Relaxed point defects in NiAlCu2S4 (I-4)

Each is one defect in a periodic cell, named by the atoms that it adds and removes. Nearby atoms may have rearranged, and its site needn't be the most stable one. Unless it was free, the lattice is the bulk crystal's, which may come from another functional.

One Cu vacancy (Al6Cu11Ni6S24), relaxed in r2SCAN:
47
Lattice="-7.8115 2.5989 5.2319 -7.8166 -2.5956 -5.2413 -2.5999 -7.8332 5.2562" pbc="T T T"
Cu -10.415 -2.593 -2.622
S -9.132 -6.478 -1.284
S -11.701 -3.922 -1.302
S -6.493 -3.921 -1.287
S -9.141 -1.264 -1.276
S -3.915 -1.275 -1.288
Cu -7.816 -7.816 0.013
Ni -10.443 -5.207 0.005
Ni -5.226 -5.218 0.004
Cu -13.059 -2.586 -0.039
Cu -7.798 -2.575 0.037
Ni -5.228 -0.028 0.018
S -9.134 -9.152 1.312
S -11.689 -6.509 1.314
S -6.484 -6.506 1.316
S -14.35 -3.941 1.281
S -9.134 -3.939 1.291
S -3.917 -3.942 1.289
S -11.697 -1.31 1.288
S -6.493 -1.263 1.315
S -1.273 -1.287 1.292
Al -10.41 -7.832 2.648
Cu -13.024 -5.21 2.625
Cu -7.808 -5.212 2.635
Al -15.621 -2.606 2.609
Al -10.387 -2.596 2.644
Al -5.217 -2.591 2.587
Cu -13.005 -0.011 2.611
S -14.303 -6.543 3.946
S -9.061 -1.317 3.914
S -6.554 1.32 3.931
S -9.083 -6.547 3.964
S -3.89 -6.547 3.956
S -11.729 -3.893 3.954
S -6.512 -3.88 3.955
Ni -7.855 -2.606 5.215
Cu -10.389 -0.037 5.202
Ni -13.035 -7.8 5.285
Cu -10.442 -5.247 5.278
Cu -5.211 -5.222 5.255
S -6.53 -6.553 6.544
S -9.084 -3.913 6.542
S -11.722 -6.581 6.554
Al -12.992 -5.26 7.84
Al -7.831 -5.254 7.896
Cu -10.413 -2.627 7.863
Ni -10.403 -5.235 10.466
